Relaxed structures from a DFT study of perovskite BaTiO3; (001) film at -2% biaxial strain

They can include metastable forms, forms that only their symmetry keeps from distorting, and reference structures, such as a clean host or a free molecule. Many lattices were held, and may come from another functional. Learned potentials proposed many of the starting structures, and made any amorphous part.

A crystal, started in the perovskite structure (BaTiO3), relaxed in PBEsol while clamped as a (001) film:
{"group": "P4mm", "cell": {"a": 3.91, "c": 4.114}, "sites": [["Ba", "1a", 0, 0, 0.9885], ["O", "1b", 0.5, 0.5, 0.0271], ["O", "2c", 0, 0.5, 0.5134], ["Ti", "1b", 0.5, 0.5, 0.4713]]}

A crystal, started in the perovskite structure (BaTiO3), relaxed in r2SCAN+rVV10 while clamped as a (001) film:
{"group": "P4mm", "cell": {"a": 3.926, "c": 4.131}, "sites": [["Ba", "1a", 0, 0, 0.9893], ["O", "1b", 0.5, 0.5, 0.0288], ["O", "2c", 0, 0.5, 0.5124], ["Ti", "1b", 0.5, 0.5, 0.4706]]}

A crystal, started in the perovskite structure (BaTiO3), relaxed in LDA while clamped as a (001) film:
{"group": "P4mm", "cell": {"a": 3.869, "c": 4.057}, "sites": [["Ba", "1a", 0, 0, 0.991], ["O", "1b", 0.5, 0.5, 0.0224], ["O", "2c", 0, 0.5, 0.5125], ["Ti", "1b", 0.5, 0.5, 0.4751]]}
